Relaxed surfaces of BeCa7Mg16F48 (Pm)

Miller indices refer to the conventional cell with roughly a = 13.9 Å, b = 7.6 Å, c = 9.9 Å, beta = 118.0°. A slab's termination, or an adsorbate's site, needn't be the most stable one. Unless it was free, the lattice is the bulk crystal's, which may come from another functional.

A (20-1) slab (2 Be, 14 Ca, 96 F and 32 Mg atoms), relaxed in r2SCAN with the first 62 atoms held:
144
Lattice="7.6137 0 0 0 18.1112 0 0 0 27.5295" pbc="T T F"
F 1.895 0.788 11.214
F 5.719 0.788 11.214
F 1.896 9.742 11.203
F 5.718 9.742 11.203
F 0 5.157 11.415
Mg 0 9.597 11.485
Mg 3.807 9.598 11.537
Mg 3.807 0.54 11.552
Mg 0 0.537 11.664
F 3.807 4.932 11.807
F 0 14.016 11.879
F 3.807 14.015 11.868
Ca 1.952 3.591 12.102
Ca 5.662 3.591 12.102
Ca 1.903 12.677 12.113
Ca 5.71 12.677 12.113
F 0 2.438 12.232
F 3.807 2.327 12.301
F 0 11.36 12.335
F 3.807 11.359 12.366
Mg 3.807 15.82 12.549
Mg 3.807 6.716 12.567
Mg 0 6.769 12.674
Mg 0 15.811 12.651
F 1.888 6.447 12.915
F 5.726 6.447 12.915
F 1.955 15.588 13.063
F 5.659 15.588 13.063
F 0 8.631 13.19
F 3.807 8.591 13.223
F 3.807 17.672 13.207
F 0 17.627 13.254
F 1.863 4.093 14.276
F 5.751 4.093 14.276
F 2.078 13.165 14.314
F 5.535 13.165 14.314
F 0 14.949 14.538
F 0 6.178 14.587
F 3.807 6.158 14.574
Mg 1.911 5.948 14.99
Mg 5.703 5.948 14.99
Mg 1.875 15.042 15.017
Mg 5.738 15.042 15.017
F 3.807 15.632 14.95
F 2.179 1.364 15.137
F 5.435 1.364 15.137
F 1.902 10.387 15.158
F 5.712 10.387 15.158
Ca 0 9.109 15.448
Ca 3.807 9.099 15.404
Ca 3.807 18.104 15.412
F 1.904 7.767 15.644
F 5.709 7.767 15.644
Mg 1.907 3.044 15.945
Mg 5.706 3.044 15.945
Mg 1.905 12.146 15.974
Mg 5.709 12.146 15.974
F 1.335 16.663 16.085
F 6.279 16.663 16.085
F 0 2.895 16.333
F 0 11.903 16.3
F 3.807 11.878 16.338
F 2.118 2.431 7.578
F 5.496 2.431 7.578
F 1.906 11.587 7.552
F 5.708 11.587 7.552
F 0 4.3 7.721
F 0 13.948 7.862
F 3.807 13.936 7.865
F 3.807 4.98 8.143
Mg 1.838 4.177 8.278
Mg 5.776 4.177 8.278
Mg 1.894 13.313 8.303
Mg 5.719 13.313 8.303
F 2.187 8.602 8.388
F 5.427 8.602 8.388
F 1.91 17.547 8.375
F 5.704 17.547 8.375
Ca 3.807 7.263 8.732
Ca 0 16.236 8.811
Ca 3.807 16.219 8.751
Mg 1.91 10.379 9.044
Mg 5.703 10.379 9.044
Mg 1.912 1.293 9.095
Mg 5.701 1.293 9.095
F 1.909 15.053 9.205
F 5.705 15.053 9.205
F 1.35 5.863 9.342
F 6.264 5.863 9.342
F 0 1.017 9.502
F 0 10.178 9.544
F 3.807 1.003 9.56
F 3.807 10.348 9.651
F 1.892 3.187 9.949
F 5.722 3.187 9.949
Be 0 6.137 10.033
F 1.85 12.296 9.958
F 5.763 12.296 9.958
F 0 7.512 10.836
F 3.807 7.665 10.898
F 0 16.739 10.935
F 3.807 16.755 10.887
F 3.807 3.094 16.507
F 1.846 4.992 16.668
F 5.767 4.992 16.668
F 1.912 14.032 16.681
F 5.702 14.032 16.681
Be 0 16.996 16.721
F 0 0.191 17.555
F 3.807 0.393 17.634
F 3.807 9.5 17.629
F 0 9.524 17.652
F 1.894 2.52 18.037
F 5.72 2.52 18.037
F 1.893 11.715 18.048
F 5.721 11.715 18.048
F 0 15.921 18.142
Mg 0 2.384 18.341
Mg 3.807 2.344 18.426
Mg 0 11.407 18.442
Mg 3.807 11.379 18.417
F 3.807 6.74 18.501
F 0 6.751 18.535
F 3.807 15.795 18.489
Ca 1.906 5.529 18.763
Ca 5.708 5.529 18.763
Ca 1.93 14.56 18.764
Ca 5.683 14.56 18.764
F 0 4.201 19.144
F 3.807 4.192 19.212
F 3.807 13.267 19.162
F 0 13.358 19.155
Mg 0 8.536 19.333
Mg 3.807 8.524 19.313
Mg 3.807 17.555 19.298
Mg 0 17.564 19.389
F 1.908 7.988 19.754
F 5.706 7.988 19.754
F 1.834 16.88 19.765
F 5.779 16.88 19.765
F 0 1.241 19.895
F 3.807 1.186 20.008
F 0 10.326 20.019
F 3.807 10.307 20

A (20-1) slab (2 Be, 14 Ca, 96 F and 32 Mg atoms), relaxed in r2SCAN with the first 58 atoms held:
144
Lattice="7.6137 0 0 0 18.1112 0 0 0 28.5519" pbc="T T F"
F 3.807 4.932 11.807
F 0 14.016 11.879
F 3.807 14.015 11.868
Ca 1.952 3.591 12.102
Ca 5.662 3.591 12.102
Ca 1.903 12.677 12.113
Ca 5.71 12.677 12.113
F 0 2.438 12.232
F 3.807 2.327 12.301
F 0 11.36 12.335
F 3.807 11.359 12.366
Mg 3.807 15.82 12.549
Mg 3.807 6.716 12.567
Mg 0 6.769 12.674
Mg 0 15.811 12.651
F 1.888 6.447 12.915
F 5.726 6.447 12.915
F 1.955 15.588 13.063
F 5.659 15.588 13.063
F 0 8.631 13.19
F 3.807 8.591 13.223
F 3.807 17.672 13.207
F 0 17.627 13.254
F 1.863 4.093 14.276
F 5.751 4.093 14.276
F 2.078 13.165 14.314
F 5.535 13.165 14.314
F 0 14.949 14.538
F 0 6.178 14.587
F 3.807 6.158 14.574
Mg 1.911 5.948 14.99
Mg 5.703 5.948 14.99
Mg 1.875 15.042 15.017
Mg 5.738 15.042 15.017
F 3.807 15.632 14.95
F 2.179 1.364 15.137
F 5.435 1.364 15.137
F 1.902 10.387 15.158
F 5.712 10.387 15.158
Ca 0 9.109 15.448
Ca 3.807 9.099 15.404
Ca 3.807 18.104 15.412
F 1.904 7.767 15.644
F 5.709 7.767 15.644
Mg 1.907 3.044 15.945
Mg 5.706 3.044 15.945
Mg 1.905 12.146 15.974
Mg 5.709 12.146 15.974
F 1.335 16.663 16.085
F 6.279 16.663 16.085
F 0 2.895 16.333
F 0 11.903 16.3
F 3.807 11.878 16.338
F 3.807 3.078 16.435
F 1.86 4.979 16.664
F 5.754 4.979 16.664
F 1.92 14.019 16.672
F 5.694 14.019 16.672
F 2.139 2.54 7.531
F 5.472 2.525 7.537
F 5.54 11.53 7.514
F 7.605 4.395 7.636
F 0.145 13.376 7.686
F 3.73 13.872 7.95
F 3.811 5.037 8.108
Mg 5.787 4.257 8.238
Mg 5.82 13.27 8.188
F 2.052 17.7 8.246
Mg 1.811 4.265 8.25
F 5.443 8.649 8.341
F 2.274 8.653 8.264
F 5.578 17.72 8.311
Mg 1.879 13.517 8.403
F 5.914 15.167 8.56
Ca 3.89 7.252 8.744
Ca 3.846 16.315 8.683
Ca 7.609 16.754 8.757
F 1.748 15.271 9.019
Mg 1.948 1.412 9.064
Mg 5.675 1.429 9.09
Mg 5.689 10.393 9.073
F 0.008 0.972 9.256
F 1.327 5.941 9.291
F 6.245 5.947 9.289
Mg 1.919 10.163 9.313
F 0.009 10.163 9.512
F 3.806 1.159 9.587
F 3.803 10.339 9.672
F 1.889 12.142 9.679
F 1.808 3.251 9.907
F 5.806 3.267 9.906
F 5.809 12.358 9.888
Be 7.597 6.172 10.034
F 7.603 7.56 10.808
F 3.852 16.745 10.822
F 3.805 7.701 10.874
F 7.552 16.769 10.899
F 1.858 0.76 11.105
F 5.755 0.81 11.116
F 1.889 9.706 11.225
F 5.719 9.789 11.151
F 7.601 5.195 11.357
Mg 3.809 0.558 11.549
Mg 7.578 9.596 11.526
Mg 3.841 9.605 11.594
Mg 7.61 0.563 11.732
Be 0 16.985 16.808
F 0 0.215 17.556
F 3.807 0.418 17.553
F 0 9.383 17.6
F 3.807 9.388 17.574
F 1.893 2.515 17.995
F 5.721 2.516 17.997
F 1.903 11.49 17.953
F 5.711 11.49 17.954
F 0 15.915 17.98
Mg 0 2.151 18.389
Mg 3.807 2.289 18.417
F 3.808 6.61 18.432
Mg 0 11.295 18.42
F 3.807 15.706 18.417
F 0 6.612 18.472
Mg 3.807 11.341 18.451
Ca 1.896 5.394 18.812
Ca 5.719 5.392 18.812
F 0 13.171 18.919
Ca 1.819 14.624 18.906
Ca 5.794 14.625 18.905
F 0.001 4.055 19.171
F 3.806 4.113 19.222
F 3.807 13.186 19.16
Mg 3.807 17.515 19.206
Mg 0 8.393 19.294
Mg 3.808 8.395 19.254
F 1.962 16.972 19.604
F 5.652 16.973 19.603
F 1.907 7.818 19.705
F 5.708 7.819 19.706
Mg 0 17.263 19.663
F 0 1.036 19.953
F 3.806 1.157 19.952
F 0.002 10.169 19.968
F 3.806 10.159 19.958
F -0.001 15.41 20.361

A (100) slab (1 Be, 7 Ca, 48 F and 16 Mg atoms), relaxed in r2SCAN with the first 32 atoms held:
72
Lattice="7.6137 0 0 0 9.9545 0 0 0 26.1722" pbc="T T F"
F 0 0.563 11.027
F 3.807 0.556 11.036
F 1.902 5.453 11.089
F 5.712 5.453 11.089
Ca 0 6.588 11.744
Ca 1.903 1.704 11.766
Ca 5.71 1.704 11.766
Ca 3.807 6.565 11.784
F 0 2.821 12.498
F 3.807 2.842 12.476
F 1.904 7.705 12.513
F 5.709 7.705 12.513
F 1.86 0.489 13.66
F 5.754 0.489 13.66
F 0 5.404 13.726
F 3.807 5.456 13.729
Mg 1.911 8.595 14.23
Mg 5.703 8.595 14.23
Mg 0 3.536 14.319
Mg 3.807 3.571 14.281
F 1.896 3.238 14.428
F 5.718 3.238 14.428
F 0 8.152 14.368
F 3.807 8.158 14.392
F 3.807 1.728 15.12
F 0 1.794 15.319
Mg 0 6.419 15.369
F 1.888 6.819 15.412
F 5.726 6.819 15.412
Mg 1.907 1.42 15.503
Mg 5.706 1.42 15.503
Mg 3.807 6.385 15.484
F 1.901 3.785 7.542
F 5.713 3.785 7.542
F 0 8.744 7.548
F 3.807 8.739 7.561
F 0 1.567 8.057
F 3.807 1.568 8.06
F 1.903 6.538 8.115
F 5.71 6.538 8.115
Mg 1.904 2.022 8.172
Mg 5.709 2.022 8.172
Mg 0 7.003 8.212
Mg 3.807 6.999 8.228
F 1.905 0.259 9.135
F 5.709 0.259 9.135
Mg 1.903 4.754 9.23
Mg 5.711 4.754 9.23
F 0 5.249 9.2
F 3.807 5.237 9.195
Mg 0 9.749 9.217
Mg 3.807 9.739 9.229
F 1.9 2.913 9.903
F 5.713 2.913 9.903
F 0 7.905 9.94
F 3.807 7.893 9.959
F 3.807 4.521 16.033
F 1.882 9.467 16.039
F 5.731 9.467 16.039
F 0 4.58 16.137
F 2.263 2.112 17.251
F 5.35 2.112 17.251
F 0 6.729 17.334
F 3.807 7.034 17.293
Be 0 5.03 17.704
Ca 3.807 3.449 17.903
Ca 1.952 8.309 17.96
Ca 5.662 8.309 17.96
F 1.361 4.79 18.317
F 6.253 4.79 18.317
F 0 8.925 18.738
F 3.807 9.057 18.877

A (10-1) slab (2 Be, 14 Ca, 96 F and 32 Mg atoms), relaxed in r2SCAN with the first 72 atoms held:
144
Lattice="7.6137 0 0 0 12.7525 0 0 0 32.8834" pbc="T T F"
F 3.807 8.58 12.336
F 1.86 2.255 12.392
F 5.754 2.255 12.392
F 0 8.567 12.4
Mg 1.907 0.232 12.809
Mg 5.706 0.232 12.809
Mg 3.807 6.662 12.761
Mg 0 6.707 12.853
F 2.179 11.132 13.015
F 5.435 11.132 13.015
F 3.807 4.77 13.142
F 0 0.312 13.218
F 3.807 0.522 13.206
F 0 4.776 13.15
F 1.955 6.737 13.32
F 5.659 6.737 13.32
Ca 3.807 10.116 13.976
Ca 1.903 3.765 14.059
Ca 5.71 3.765 14.059
F 1.896 0.795 14.844
F 5.718 0.795 14.844
F 0 2.767 14.946
F 0 6.978 14.909
F 3.807 7.775 14.897
F 3.807 2.783 14.972
Mg 0 0.822 15.161
Mg 3.807 0.85 15.204
Mg 1.875 7.311 15.266
Mg 5.738 7.311 15.266
F 1.335 9.252 15.311
F 6.279 9.252 15.311
F 2.078 5.347 15.666
F 5.535 5.347 15.666
F 0 11.46 15.7
F 3.807 11.622 15.66
Be 0 9.875 15.764
F 0 0.908 17.119
F 3.807 0.891 17.168
F 1.92 7.322 17.211
F 5.694 7.322 17.211
F 0 9.773 17.457
Mg 1.905 5.365 17.614
Mg 5.709 5.365 17.614
Mg 3.807 11.707 17.607
Mg 0 11.808 17.67
F 1.902 3.44 17.855
F 5.712 3.44 17.855
F 3.807 9.791 17.909
F 0 5.331 18.019
F 1.888 11.663 18.044
F 5.726 11.663 18.044
F 3.807 5.33 18.064
Ca 3.807 2.478 18.747
Ca 0 2.511 18.78
Ca 1.952 8.811 18.871
Ca 5.662 8.811 18.871
F 1.895 5.963 19.605
F 5.719 5.963 19.605
F 0 7.902 19.592
F 0 12.322 19.604
F 3.807 12.298 19.603
F 1.904 1.478 19.657
F 5.709 1.478 19.657
F 3.807 7.845 19.71
Mg 3.807 5.933 20.023
Mg 0 5.989 20.12
Mg 1.911 12.34 20.068
Mg 5.703 12.34 20.068
F 3.807 3.961 20.437
F 1.863 10.389 20.447
F 5.751 10.389 20.447
F 0 3.966 20.474
F 3.807 3.444 7.559
F 0 3.473 7.582
F 1.894 9.822 7.58
F 5.72 9.822 7.58
Mg 0 1.702 8.148
F 1.909 6.131 8.129
F 5.704 6.131 8.129
F 0 12.535 8.139
F 3.807 12.521 8.143
Mg 3.807 1.684 8.154
Mg 1.891 8.055 8.155
Mg 5.722 8.055 8.155
F 1.903 1.576 8.466
F 5.71 1.576 8.466
F 0 7.891 8.49
F 3.807 7.926 8.453
Ca 3.807 5.09 9.014
Ca 0 5.113 9.061
Ca 1.896 11.47 9.053
Ca 5.717 11.47 9.053
F 1.916 4.109 10.017
F 5.698 4.109 10.017
F 0 10.461 9.95
F 3.807 10.466 9.96
F 0 2.187 10.088
F 3.807 2.161 10.102
F 1.903 8.506 10.096
F 5.711 8.506 10.096
Mg 3.807 8.582 10.415
Mg 1.9 2.207 10.458
Mg 5.713 2.207 10.458
Mg 0 8.595 10.522
F 1.889 0.231 10.837
F 5.724 0.231 10.837
F 3.807 6.557 10.827
F 0 6.538 10.885
F 3.807 5.959 21.994
F 0 5.955 22.055
F 1.881 12.407 22.056
F 5.733 12.407 22.056
Mg 3.807 3.983 22.306
Mg 0 4.047 22.412
Mg 1.907 10.384 22.362
Mg 5.706 10.384 22.362
F 2.093 8.534 22.748
F 5.52 8.534 22.748
F 0 10.454 22.727
F 1.961 4.133 22.846
F 5.652 4.133 22.846
F 3.807 10.602 22.754
F 0 2.142 22.914
F 3.807 2.129 22.869
Ca 3.807 7.551 23.632
Ca 1.91 1.139 23.839
Ca 5.703 1.139 23.839
F 0 4.388 24.489
F 1.888 10.89 24.475
F 5.726 10.89 24.475
F 3.807 5.236 24.63
Mg 0 10.771 24.629
F 3.807 0.022 24.73
Mg 1.893 4.627 24.735
Mg 5.721 4.627 24.735
Be 0 7.346 24.748
Mg 3.807 10.842 24.697
F 0 12.731 24.711
F 1.307 6.58 24.876
F 6.307 6.58 24.876
F 0 8.804 25.054
F 2.133 2.855 25.273
F 5.481 2.855 25.273
F 3.807 9.055 25.275

A (11-1) slab (2 Be, 14 Ca, 96 F and 32 Mg atoms), relaxed in r2SCAN with the first 52 atoms held:
144
Lattice="12.5323 0 0 2.6451 12.4751 0 0 0 27.3888" pbc="T T F"
F 4.738 1.296 11.944
F 1.866 2.499 11.97
F 11.384 2.674 12.012
F 9.426 8.733 11.983
F 6.476 9.446 11.952
F 12.477 7.546 12.059
F 10.901 12.381 12.12
Mg 2.59 4.346 12.209
Mg 13.056 9.399 12.203
Mg 10.193 10.637 12.204
Mg 5.539 3.082 12.272
F 3.176 6.189 12.356
F 9.265 4.185 12.485
F 6.231 5.003 12.492
F 4.269 10.587 12.462
F 13.816 11.262 12.486
Ca 2.81 0.776 13.026
Ca 10.417 6.978 12.984
F 6.992 2.796 13.445
F 3.999 3.435 13.437
F 2.021 9.039 13.423
F 4.963 7.816 13.478
F 11.63 9.757 13.478
Mg 7.725 4.542 13.726
Mg 5.666 9.599 13.737
Mg 2.759 10.863 13.695
Mg 10.59 3.317 13.755
F 11.427 5.147 13.845
F 0.743 0.213 13.883
F 8.354 6.382 13.911
F 6.391 11.439 13.935
F 1.787 4.551 13.979
F 9.331 10.738 13.953
F 9.893 1.48 14.207
Ca 2.902 7.23 14.403
F 12.106 2.985 14.928
F 7.166 9.212 14.898
F 4.167 9.96 14.935
F 2.527 1.823 15.001
F 9.246 3.943 15.004
F 10.148 8.056 15.027
Mg 3.164 3.643 15.196
Mg 12.812 4.836 15.19
Mg 10.716 9.923 15.16
Mg 7.876 11.128 15.194
F 13.394 6.679 15.343
F 5.608 0.467 15.535
Be 9.301 0.97 15.535
F 6.89 4.688 15.549
F 3.891 5.505 15.453
F 14.47 11.082 15.471
F 11.568 11.904 15.495
F 9.431 6.854 7.343
F 3.698 3.956 7.682
F 11.072 10.057 7.822
F 6.642 3.612 7.995
Mg 10.288 8.386 8.018
F 14.096 9.394 8.003
Mg 2.703 2.477 8.238
F 1.903 0.741 8.4
Ca 7.745 6.341 8.726
F 11.842 7.953 9.006
F 7.002 0.865 9.102
F 4.314 1.981 9.089
Mg 5.051 3.921 9.083
F 8.728 8.588 9.06
Mg 12.58 10.036 9.067
Mg 7.709 2.611 9.235
F 1.523 3.333 9.324
F 5.607 5.788 9.279
Mg 2.668 8.604 9.281
F 13.002 11.848 9.406
F 8.606 4.483 9.451
F 2.149 6.817 9.469
F 3.685 11.047 9.54
F 6.697 10.444 9.624
Be 1.332 0.083 9.68
F 11.618 4.007 9.711
Ca 5.155 0.156 10.006
Ca 12.647 6.241 10.144
F 4.38 8.554 10.2
F 0.231 0.95 10.336
F 9.332 2.259 10.254
F 6.364 3.103 10.517
F 14.019 9.316 10.555
Mg 10.005 4.08 10.698
F 7.226 7.322 10.667
Mg 7.96 9.16 10.727
Mg 5.103 10.316 10.698
F 5.25 12.421 10.746
Mg 12.898 2.916 10.762
F 4.098 4.165 10.911
F 11.627 10.064 10.91
F 10.461 5.98 10.952
F 8.725 10.95 11.047
Ca 10.189 0.421 11.255
Ca 5.167 6.644 11.4
F 13.377 4.716 11.514
Ca 0.569 1.277 15.925
Ca 8.14 7.486 15.913
F 12.143 9.552 16.36
F 10.726 0.785 16.514
F 8.432 1.817 16.463
F 4.467 3.311 16.51
F 1.643 3.863 16.506
F 2.797 8.209 16.475
F 9.314 10.225 16.524
Mg 8.288 3.858 16.705
Mg 5.393 5.024 16.686
F 6.058 6.888 16.72
Mg 3.276 10.082 16.698
Mg 13.019 11.214 16.737
F 11.909 4.9 16.891
F 6.952 11.008 16.91
F 3.946 11.946 17.129
F 8.907 5.749 17.187
Ca 13.172 7.821 17.289
Ca 5.473 1.567 17.364
F 6.692 3.559 17.764
F 14.213 10.129 17.841
F 12.519 2.221 18.042
F 4.673 9.73 18.005
F 9.639 3.602 18.106
F 7.734 8.465 18.076
Mg 5.609 11.539 18.15
F 3.564 0.847 18.224
Mg 10.581 5.423 18.17
F 11.262 7.183 18.2
Mg 13.275 4.084 18.296
F 1.536 6.085 18.331
Mg 8.354 10.32 18.305
F 12.2 11.906 18.325
F 4.727 5.517 18.415
F 9.07 12.361 18.46
Ca 5.607 7.862 18.648
Ca 10.399 1.668 18.656
Mg 3.095 5.691 19.339
F 11.748 4.516 19.42
F 6.759 10.638 19.421
Mg 10.645 11.952 19.416
F 2.262 4.016 19.527
F 9.879 10.254 19.548
F 3.86 7.29 19.981
F 8.813 1.031 20.109
